Relaxed structures: amorphous Al0.5Dy0.5O1.29N0.14 on GaN

The learned potential PET-MAD made the insulator by melting and quenching. DFT then relaxed each cell, the stacks only partly.

A cell of the glass alone (Al22Dy22N6O57), relaxed in r2SCAN:
107
Lattice="11.3704 0.052 -0.104 0.052 10.8015 -0.1738 -0.104 -0.1738 11.5478" pbc="T T T"
O 4.106 5.779 0.158
O 6.191 8.526 0.234
Al 3.24 9.98 0.224
Al 6.577 1.706 0.365
O 8.286 2.29 0.387
Dy 6.535 6.41 0.367
O 2.68 8.31 0.495
N 9.467 9.83 0.512
O 10.504 4.027 0.645
Al 0.092 2.483 0.694
Al 9.4 7.985 0.731
O 11.109 7.578 0.873
O 1.66 2.861 1.431
Dy 7.301 9.922 1.416
Al 8.992 3.543 1.475
O 7.724 4.743 1.518
O 10.88 1.468 1.824
O 2.014 5.849 1.796
O 6.229 1.059 1.919
Al 3.839 5.596 1.943
O 8.143 7.673 1.937
O 3.321 10.653 1.859
Al 10.176 10.714 1.974
N 5.457 6.074 2.448
O 0.424 9.904 2.363
Al 1.78 4.239 2.523
Dy 1.383 7.885 2.505
Al 6.635 4.791 2.905
Dy 1.396 0.925 3.16
O 3.42 4.287 3.159
O 6.021 9.598 3.18
Al 4.294 10.021 3.193
O 9.517 3.412 3.266
O 10.305 6.241 3.357
Al 8.736 6.907 3.382
N 8.884 0.275 3.515
O 3.658 8.412 3.631
O 6.529 3.332 3.817
O 0.896 4.171 4.014
Dy 5.853 7.584 3.987
Dy 6.53 1.198 4.064
Al 10.573 4.668 4.074
O 7.513 5.865 4.116
Al 9.604 1.885 4.305
O 8.748 8.23 4.535
O 4.451 0.524 4.586
O 11.308 1.546 4.608
O 1.048 7.569 4.574
Al 8.752 9.967 4.813
O 2.072 10.571 5.009
Dy 2.861 4.373 5.441
O 7.337 10.648 5.628
Dy 7.426 4.233 5.676
O 10.064 5.086 5.723
Dy 10.627 7.385 5.705
Dy 2.777 8.162 5.702
N 8.675 2.306 5.862
Al 3.414 0.495 6.026
O 5.383 7.625 6.092
O 10.037 9.874 6.098
O 5.157 4.341 6.18
Dy 0.344 0.287 6.498
N 3.154 2.226 6.625
O 3.08 6.175 6.61
O 3.92 9.927 6.962
Dy 6.098 9.43 7.081
Al 7.869 1.314 7.221
Al 4.744 2.961 7.21
O 1.287 4.225 7.174
O 1.119 8.069 7.234
O 6.191 1.995 7.466
Dy 10.071 3.716 7.546
O 9.281 7.799 7.473
O 7.833 4.758 7.743
Al 1.791 2.684 7.824
Al 9.49 9.47 7.792
O 0.138 1.977 7.921
Dy 5.026 6.224 7.959
O 8.128 10.577 8.037
O 1.558 0.013 8.297
Dy 1.411 6.127 8.289
O 8.58 2.249 8.745
O 4.553 3.906 8.71
N 6.339 8.174 8.827
O 10.505 5.412 8.904
Dy 8.261 6.573 8.931
Dy 2.7 9.188 8.86
O 3.392 6.976 9.243
O 10.435 9.915 9.197
Dy 6.766 3.432 9.336
O 2.165 2.347 9.537
Al 1.026 0.981 9.672
O 6.463 5.485 9.879
O 1.01 7.503 10.092
Dy 8.947 0.609 10.266
Al 5.919 9.222 10.271
O 1.786 5.116 10.435
O 4.245 9.8 10.399
O 11.077 1.506 10.645
Dy 3.531 3.626 10.613
O 1.803 10.501 10.74
Al 2.663 6.682 10.901
O 6.791 -0.015 10.968
Dy 11.066 5.655 10.985
O 8.878 6.688 11.013
O 5.493 2.681 11.078
Dy 0.112 9.145 11.131

A cell of the glass alone (Al22Dy22N6O57), relaxed in r2SCAN:
107
Lattice="11.0291 -0.0061 -0.1125 -0.0061 11.3328 0.0486 -0.1125 0.0486 11.1654" pbc="T T T"
O 6.64 4.128 0.143
Al 10.261 3.936 0.247
O 9.857 10.58 0.157
O 7.531 9.359 0.345
O 10.74 7.607 0.393
O 2.14 1.62 0.587
Dy 3.181 6.932 0.606
O 3.786 10.471 0.619
N 9.51 2.318 0.898
O 1.812 5.255 0.856
Al 10.784 9.263 0.883
Al 6.659 7.924 0.975
N 7.624 6.371 1.081
O 1.289 10.094 1.128
O 6.57 0.668 1.385
Al 6.394 5.061 1.682
O 10.475 4.851 1.781
O 3.717 3.361 1.932
Dy 8.419 10.885 1.88
O 4.785 5.865 1.99
Al 2.468 2.075 2.232
Dy 9.549 6.834 2.312
Al 1.175 4.723 2.435
O 9.891 9.154 2.393
O 3.245 7.967 2.628
O 6.102 8.288 2.625
Dy 2.91 10.241 2.681
Dy 5.406 1.911 2.819
O 1.056 2.971 2.769
O 6.424 3.875 2.954
Dy 9.923 2.752 3.108
Al 4.042 4.605 3.315
Al 4.801 7.268 3.279
N 3.23 0.971 3.432
O 2.386 5.383 3.511
O 8.015 10.311 3.913
O 10.088 0.746 4.024
O 8.275 6.764 4.049
O 10.501 4.47 4.423
O 5.018 5.756 4.404
O -0.02 7.394 4.41
O 6.817 1.669 4.453
O 4.274 3.197 4.512
Dy 2.132 7.42 4.547
Dy 10.378 9.575 4.535
O 1.722 9.7 4.558
Dy 7.041 8.446 4.705
O 4.624 8.128 4.944
Al 7.387 0.138 5.031
Al 3.061 1.973 5.048
Dy 6.19 3.654 5.54
Dy 9.608 6.193 5.662
Al 10.117 0.826 5.845
Al 0.325 3.694 5.845
O 1.979 3.176 5.867
O 8.994 8.643 5.942
O 6.24 10.459 5.907
Al 4.745 6.447 6.047
O 2.997 0.614 6.233
O 2.964 6.498 6.245
Al 1.923 10.519 6.164
O 10.254 2.475 6.282
O 8.474 0.472 6.369
O 7.887 4.861 6.527
O 6.332 7.286 6.608
N 0.195 10.858 6.632
O 4.933 4.917 7.022
O 5.439 2.178 7.226
O 0.126 4.781 7.223
Dy 5.043 9.252 7.174
O 2.667 9.336 7.268
Dy 2.403 4.929 7.56
Al 7.326 6.165 7.594
Al 8.816 8.764 7.677
O 8.944 6.957 7.884
Dy 6.948 0.683 7.962
Dy 3.633 1.188 8.303
Dy 9.774 3.216 8.338
O 4.247 7.575 8.412
Al 2.558 8.074 8.517
O 7.426 9.489 8.493
Al -0.004 10.852 8.48
O 1.431 6.738 8.578
O 4.979 10.833 8.67
O 10.281 1.092 8.812
O 3.159 3.255 8.825
O 7.679 2.775 8.868
Dy 5.486 3.767 8.911
N 10.037 9.334 8.955
N 6.619 5.893 9.21
Dy 10.591 7.048 9.472
O 1.527 11.17 9.54
Al 5.097 6.734 9.672
O 7.632 0.223 10.004
Al 8.51 10.01 9.999
O 5.214 1.724 10.067
O 9.295 5.043 10.24
O 3.918 5.493 10.215
O 2.344 8.553 10.23
O 0.31 3.383 10.334
Al 7.615 5.493 10.646
Al 2.241 10.187 10.834
Dy 5.553 10.821 10.804
Dy 2.615 3.667 10.909
Dy 0.04 1.171 10.974
Dy 7.36 2.168 11.001
O 5.153 7.857 11.054

A cell of the glass alone (Al22Dy22N6O57), relaxed in r2SCAN:
107
Lattice="11.6224 -0.3188 0.0173 -0.3188 11.0898 0.063 0.0173 0.063 11.1612" pbc="T T T"
O 0.963 3.83 0.033
Dy 11.363 1.673 0.125
O 8.369 4.85 0.064
Al 0.97 8.225 0.419
O 8.121 8.401 0.391
O 10.861 8.586 0.417
O 6.339 0.046 0.489
Dy 2.794 0.469 0.625
O 5.598 6.846 0.625
Dy 9.506 6.47 0.75
O 3.979 4.26 0.959
O 0.748 0.435 1.266
Dy 6.621 4.679 1.42
Al 6.82 7.835 1.45
Dy 8.209 10.655 1.398
Dy 3.488 6.409 1.483
Al 0.565 4.567 1.571
O 11.292 5.756 1.659
Al 11.29 9.701 1.823
O 3.654 9.98 1.814
O 11.131 2.892 2.071
Al 5.306 10.494 2.058
O 3.305 1.77 2.243
N 1.007 8.787 2.222
O 7.564 6.553 2.389
O 6.456 9.232 2.364
Al 4.028 3.398 2.533
O 1.881 5.194 2.608
N 8.563 1.359 2.749
O 8.698 4.321 2.702
O 9.854 10.062 2.717
Al 9.616 2.867 2.948
N 5.815 3.135 2.939
Al 2.574 9.207 3.002
O 4.433 5.296 3.277
O 5.771 0.395 3.445
Al 6.906 1.783 3.433
Dy 0.435 6.983 3.529
O 3.151 7.614 3.495
Al 8.459 5.723 3.699
O 9.844 6.787 3.9
Al 2.857 5.119 4.215
Dy 3.786 1.096 4.256
O 3.136 3.331 4.259
O 2.545 10.258 4.379
Dy 9.784 0.23 4.535
O 10.018 2.82 4.731
Dy 5.56 4.193 4.985
O 1.196 5.47 5.03
O 0.221 0.651 5.089
O 7.172 2.355 5.196
N 7.722 5.07 5.244
Al 9.875 7.967 5.206
O 8.849 9.338 5.178
Dy 4.501 7.732 5.362
O -0.028 8.413 5.511
Dy 0.903 2.664 5.613
Al 8.589 3.441 5.61
N 3.75 5.681 5.912
O 2.597 1.307 6.206
Dy 1.231 10.244 6.161
O 6.43 7.47 6.345
Al 1.973 5.816 6.548
O 5.666 10.452 6.592
Al 7.646 6.228 6.655
O 9.161 7.176 6.655
O 8.669 0.39 6.758
O 3.413 8.791 6.778
Dy 7.579 9.327 6.914
O 4.961 3.204 7.051
Dy 6.714 1.377 7.183
O 8.886 3.371 7.34
O 2.068 4.213 7.321
O 11.422 2.003 7.406
Al 3.907 4.589 7.609
O 1.415 6.921 7.798
Al 4.409 9.99 7.78
Dy 10.839 7.016 8.03
Al 10.5 3.267 8.144
O 2.512 10.486 8.235
Dy 3.222 1.734 8.265
O 7.309 5.665 8.271
O -0.201 10.151 8.254
Dy 10.032 0.342 8.471
O 11.104 4.857 8.494
O 5.089 0.465 8.615
O 4.024 6.077 8.685
O 8.627 9.462 8.801
Dy 2.859 8.062 9.038
O 4.966 8.753 9.002
O 7.177 1.771 9.343
O 3.393 3.725 9.269
Al 1.104 10.616 9.304
Dy 7.948 3.851 9.443
Dy 1.562 5.091 9.523
Dy 5.88 6.742 9.493
O 10.01 2.433 9.629
O 1.523 1.182 9.832
O 9.86 7.265 9.847
Al 5.884 0.931 10.171
Al 9.432 8.982 10.337
O 5.978 4.335 10.392
Al 4.443 3.559 10.626
O 1.735 9.584 10.558
O 4.424 1.802 10.701
O 9.608 10.854 10.811
N 2.018 6.899 10.91

A cell of the glass alone (Al22Dy22N6O57), relaxed in r2SCAN:
107
Lattice="11.3889 -0.0488 0.087 -0.0488 11.649 -0.0257 0.087 -0.0257 11.0148" pbc="T T T"
O 8.099 4.2 0.091
Dy 7.659 8.447 0.068
O 5.587 9.618 0.06
O 1.687 0.862 0.235
O 6.476 6.583 0.249
O 3.606 7.841 0.197
O 9.917 7.854 0.184
O 4.528 1.9 0.307
Al 2.812 2.243 0.331
O 10.63 3.18 0.259
Dy 10.896 5.442 0.318
O 4.243 4.973 0.374
O 1.608 5.345 0.455
Al 4.776 6.642 0.544
O 8.653 10.41 0.575
Al 6.054 1.222 0.823
O 1.448 9.372 0.834
O 9.288 1.173 1.011
Al 8.838 2.947 1.107
Dy 0.187 1.698 1.615
Al 2.741 8.474 1.611
Dy 6.236 4.467 1.662
O 7.063 2.363 1.792
Al 5.394 9.953 1.773
O 5.754 -0.001 2.041
O 2.268 2.794 1.99
Al 9.233 11.309 1.978
Dy 11.053 8.579 2.097
O 10.784 6.335 2.207
O 6.739 8.798 2.237
Dy 2.852 5.208 2.298
O 4.76 6.536 2.317
O 10.935 11.121 2.382
O 3.913 9.418 2.553
O 9.441 3.586 2.659
O 1.938 7.342 2.74
O 4.554 3.804 2.803
Al 6.267 7.189 2.894
O 7.373 5.858 3.03
O 8.302 11.312 3.432
Al 3.419 2.66 3.595
Dy 6.681 1.036 3.834
Dy 9.545 5.871 3.777
O 9.297 8.293 3.785
O 11.002 1.742 4.017
O 0.639 9.176 4.032
Al 9.504 2.707 4.179
O 2.545 4.159 4.367
Dy 7.514 9.498 4.36
Dy 0.652 11.357 4.4
O 2.3 1.43 4.495
Al 1.3 7.536 4.483
O 5.953 7.86 4.458
O 4.856 2.058 4.597
O 5.586 10.782 4.773
Dy 4.109 9.019 4.913
O 11.215 6.64 5.051
N 7.982 2.533 5.19
O 2.804 6.872 5.209
O 10.212 4.003 5.287
Dy 0.862 3.06 5.383
Al 3.115 5.222 5.664
Dy 10.394 8.625 5.82
O 2.641 10.49 5.88
Dy 4.09 0.57 5.998
Dy 6.012 3.149 6.234
O 10.812 10.843 6.189
Dy 6.406 6.866 6.314
Al 8.834 3.755 6.413
O 4.732 5.118 6.35
O 8.029 8.467 6.359
O 1.069 8.373 6.463
O 7.629 5.029 6.562
O 4.809 8.357 6.835
O 1.96 4.642 6.903
O 5.867 1.208 7.138
O 3.58 2.349 7.224
Al 1.819 9.74 7.253
O 0.734 2.399 7.438
Dy 1.562 6.74 7.857
Al 2.246 3.141 7.994
Al 10.665 10.86 8.041
O 9.194 3.631 8.133
Al 8.285 8.742 8.077
Al 4.801 5.243 8.185
N 10.073 9.103 8.239
O 1.043 10.924 8.318
O 6.019 6.493 8.442
O 5.817 3.836 8.559
O 2.483 8.8 8.613
N 3.39 6.044 8.93
Dy 4.961 1.818 9.025
Dy 4.547 8.204 8.956
O 6.988 9.482 8.983
N 9.87 0.402 9.143
Dy 10.659 2.38 9.125
Dy 7.693 5.07 9.125
O 8.5 7.213 9.088
O 4.3 11.074 9.24
O 11.293 6.362 9.279
Al 10.211 7.734 9.448
N 2.669 3.161 9.754
Al 5.98 10.75 9.766
Dy 2.212 10.605 10.157
N 6.895 0.627 10.274
Al 2.925 4.905 10.274
Al 8.686 0.165 10.467

A cell of the glass alone (Al22Dy22N6O57), relaxed in r2SCAN:
107
Lattice="11.4549 0.0156 0.1763 0.0156 11.2088 0.0249 0.1763 0.0249 11.0523" pbc="T T T"
O 0.901 5.495 0.434
N 8.664 1.906 0.488
O 5.977 8.237 0.761
N 5.542 2.792 0.897
Al 1.359 3.829 0.89
O 0.059 2.586 1.03
N 3.242 7.506 1.153
O 4.334 10.94 1.221
O 5.719 5.695 1.449
O 8.51 9.554 1.405
Dy 2.411 9.721 1.531
O 0.329 10.75 1.463
O 3.018 4.055 1.601
Dy 10.578 8.885 1.709
Al 5.133 1.147 1.844
Al 4.915 7.228 1.817
Al 6.246 4.166 2.136
Dy 9.934 4.879 2.167
Al 8.177 1.938 2.283
O 9.766 6.946 2.34
O 6.745 0.881 2.56
Dy 1.851 6.314 2.617
O 1.006 8.291 2.61
N 7.951 3.75 2.823
O 0.48 4.455 2.76
Dy 0.081 0.972 2.946
O 3.863 1.785 3.018
Al 3.702 3.556 3.14
O 9.311 1.055 3.37
Dy 7.746 10.272 3.409
O 5.283 4.118 3.613
O 4.726 7.207 3.589
O 2.068 10.704 3.607
O 7.566 7.926 3.946
Al 9.185 7.23 3.976
Al 2.883 0.889 4.177
O 2.845 4.673 4.194
O 5.692 9.888 4.192
Al 5.914 8.192 4.386
O 1.55 2.031 4.52
O 9.345 5.522 4.505
O 10.059 8.713 4.467
Al 7.934 4.415 4.611
Dy 0.774 9.056 4.612
Dy 0.816 4.198 4.9
O 1.145 6.681 4.876
Dy 4.567 5.586 5.251
O 11.124 11.141 5.308
O 3.828 0.703 5.611
Dy 9.06 1.438 5.62
O 7.901 10.724 5.649
O 6.876 5.456 5.65
O 7.785 3.104 5.784
O 5.788 7.791 6.094
O 10.755 2.902 6.182
Dy 5.683 10.657 6.256
O 4.422 3.803 6.58
Dy 9.71 9.707 6.641
Dy 0.54 1.173 6.747
Al 4.044 2.067 6.684
Al 7.187 6.834 6.748
O 0.53 8.846 6.845
O 1.218 4.594 7.135
O 3.504 6.556 7.08
Dy 1.252 6.779 7.065
O 5.656 1.527 7.237
O 8.59 7.761 7.206
O 9.633 0.559 7.523
Dy 6.713 3.896 7.536
O 2.617 2.12 7.723
Al 4.779 7.659 7.763
O 4.893 9.456 7.833
O 6.118 6.243 8.047
Dy 10.627 4.073 8.09
O 8.585 4.716 8.268
Dy 3.119 4.346 8.362
O 0.85 0.074 8.528
N 10.717 6.343 8.89
Al 9.418 7.709 8.856
O 9.937 9.421 8.936
Al 5.571 1.67 8.987
Dy 0.809 9.266 9.102
O 4.984 3.309 9.243
O 7.265 1.894 9.316
O 1.892 6.972 9.331
O 10.899 2.381 9.401
Dy 8.925 0.29 9.602
O 4.431 0.602 9.58
O 4.523 7.702 9.556
Dy 2.318 1.002 9.738
Al 8.891 5.436 9.946
O 7.263 10.119 10.083
Al 0.355 6.501 10.199
N 8.294 7.225 10.23
Dy 4.953 9.813 10.243
O 3.991 5.312 10.3
Dy 6.179 6.328 10.354
O 2.533 10.013 10.379
O 2.516 3.12 10.499
O 7.436 4.515 10.535
Al 3.236 6.915 10.506
Al 7.33 2.802 10.863
Al 10.397 2.757 11.024
Al 4.22 3.685 11.043
O 10.064 4.541 10.969
O 11.482 8.126 10.992
Al 7.756 8.779 11.186

A cell of the glass alone (Al22Dy22N6O57), relaxed in r2SCAN:
107
Lattice="11.4505 0.0331 0.0596 0.0331 11.4428 0.236 0.0596 0.236 11.2312" pbc="T T T"
O 3.647 2.001 0.203
Dy 3.23 7.249 0.191
Dy 2.17 11.257 0.297
O 3.345 4.907 0.382
O 11.351 10.763 0.438
O 11.437 4.557 0.533
O 6.065 3.933 0.601
Dy 5.864 10.094 0.579
O 7.752 8.396 0.755
Dy 6.807 6.318 0.99
Al 0.64 8.453 1.271
O 1.141 6.705 1.415
Dy 9.699 3.754 1.785
O 8.471 5.517 1.807
N 8.603 10.802 1.795
O 5.875 1.362 1.862
Al 6.394 3.03 2.076
O 3.763 6.932 2.253
O 10.884 2.032 2.402
Al 7.897 9.16 2.383
O 2.686 11.245 2.418
Dy 10.67 11.385 2.433
O 2.169 3.038 2.531
Dy 3.797 1.637 2.63
Dy 2.338 5.148 2.56
O 7.963 2.71 2.816
N 0.328 9.205 2.849
N 6.208 9.669 2.906
Dy 7.18 0.302 3.192
O 5.201 3.627 3.21
O 8.83 8.291 3.578
O 5.932 6.504 3.94
Al 4.271 7.079 3.906
Al 10.542 8.396 3.862
Dy 0.737 2.382 4.028
Dy 2.13 10.019 4.085
O 0.561 0.165 4.182
O 9.983 3.828 4.417
Al 8.269 3.271 4.512
O 1.124 4.687 4.475
Al 5.538 4.756 4.537
O 3.718 5.487 4.623
Al 5.393 9.524 4.576
O 9.265 11.318 4.636
O 10.661 6.829 4.662
O 5.054 11.308 4.745
O 3.192 1.979 4.811
O 7.332 4.676 4.774
N 3.8 8.506 4.939
Al 10.972 5.119 5.1
Dy 7.776 6.826 5.103
Al 10.82 10.957 5.437
N 7.528 1.912 5.524
O 11.04 9.223 5.501
Al 3.971 0.662 5.684
O 6.636 8.873 5.713
Al 8.628 0.595 5.928
Dy 2.774 3.908 5.944
O 5.215 3.94 6.241
Al 10.727 7.631 6.329
O 2.716 10.974 6.308
O 0.988 2.689 6.366
O 10.336 0.57 6.583
Al 6.189 2.42 6.673
O 9.043 8.029 6.743
O 10.679 5.653 6.758
O 4.889 1.263 7.072
Dy 3.115 7.597 7.059
Al 7.647 9.166 7.079
O 7.516 5.983 7.224
O 8.347 10.74 7.308
O 0.683 7.582 7.388
O 2.061 5.272 7.667
Dy 0.402 1.591 8.032
Al 0.386 5.886 7.989
Al 2.263 10.758 7.961
Dy 5.965 4.952 8.249
O 0.468 10.655 8.179
Al 10.002 10.762 8.222
O 6.809 2.823 8.31
O 4.688 6.874 8.384
O 2.728 9.159 8.459
O 7.074 8.661 8.634
Dy 8.734 6.937 8.74
O 2.4 0.757 8.781
O 9.926 9.182 9.033
O 9.668 0.533 9.23
Dy 4.648 1.303 9.42
O 0.467 3.236 9.417
O 4.327 3.777 9.444
Al 5.875 7.7 9.413
Dy 0.68 8.731 9.385
N 10.69 5.92 9.516
Dy 8.104 1.886 9.808
Dy 2.248 4.515 9.795
O 6.923 6.303 9.945
O 1.655 6.696 10.03
O 6.586 0.507 10.231
Al 10.674 4.231 10.256
O 4.155 10.995 10.83
O 9.281 3.395 10.875
O 5.276 8.254 10.95
Dy 9.479 10.045 11.112
Al 4.511 3.806 11.247
Al 0.163 6.455 11.162
O 10.905 8.189 11.366
O 1.967 9.244 11.38
